Relaxed surfaces of Pb6TiO8 (P21)

Miller indices refer to the conventional cell with roughly a = 5.5 Å, b = 5.5 Å, c = 19.6 Å, beta = 95.7°. A slab's termination, or an adsorbate's site, needn't be the most stable one. Unless it was free, the lattice is the bulk crystal's, which may come from another functional.

A (001) slab (16 O, 12 Pb and 2 Ti atoms), relaxed in r2SCAN with the first 10 atoms held:
30
Lattice="5.4711 0 0 0 5.5259 0 0 0 30.8109" pbc="T T F"
Pb 5.465 0.147 11.985
Pb 2.687 2.922 12.016
Pb 0.02 2.765 15.451
Pb 2.736 5.525 15.451
O 1.378 1.381 16.693
O 4.113 1.381 16.66
O 1.378 4.144 16.698
O 4.113 4.144 16.666
Pb 0.001 0.001 17.905
Pb 2.755 2.761 17.905
Pb 2.726 1.816 7.405
Pb 5.422 4.569 7.373
O 4.859 2.408 7.842
O 3.322 5.158 7.833
O 1.094 3.97 9.228
O 1.646 1.176 9.262
Ti 2.561 5.115 9.633
Ti 5.3 2.357 9.741
O 4.388 0.767 10.115
O 3.825 3.498 10.15
O 0.595 2.32 11.539
O 2.119 5.071 11.533
Pb 0.013 2.763 21.005
Pb 2.743 5.525 21.005
O 1.378 1.381 22.235
O 4.113 1.381 22.226
O 1.378 4.144 22.236
O 4.113 4.144 22.228
Pb 0.008 0 23.458
Pb 2.748 2.762 23.458

A (001) slab (16 O, 12 Pb and 2 Ti atoms), relaxed in r2SCAN:
30
Lattice="5.4711 0 0 0 5.5259 0 0 0 31.1446" pbc="T T F"
Pb 2.743 1.947 7.349
Pb 0.025 4.712 7.349
O 1.384 0.567 8.595
O 4.12 0.567 8.564
O 1.384 3.33 8.59
O 4.12 3.33 8.559
Pb 0.007 1.949 9.806
Pb 2.761 4.708 9.806
Pb 5.415 4.545 13.239
Pb 2.722 1.794 13.27
O 4.841 2.4 13.731
O 3.329 5.151 13.724
O 1.642 1.174 15.135
O 1.084 3.969 15.102
Ti 2.55 5.112 15.515
Ti 5.285 2.355 15.629
O 4.378 0.768 16.01
O 3.819 3.499 16.043
O 0.593 2.316 17.421
O 2.106 5.068 17.413
Pb 5.458 0.148 17.874
Pb 2.679 2.923 17.906
Pb 0.025 2.759 21.339
Pb 2.743 5.519 21.339
O 4.12 1.375 22.55
O 1.385 1.375 22.58
O 1.384 4.138 22.585
O 4.12 4.138 22.555
Pb 2.761 2.755 23.795
Pb 0.008 5.521 23.795
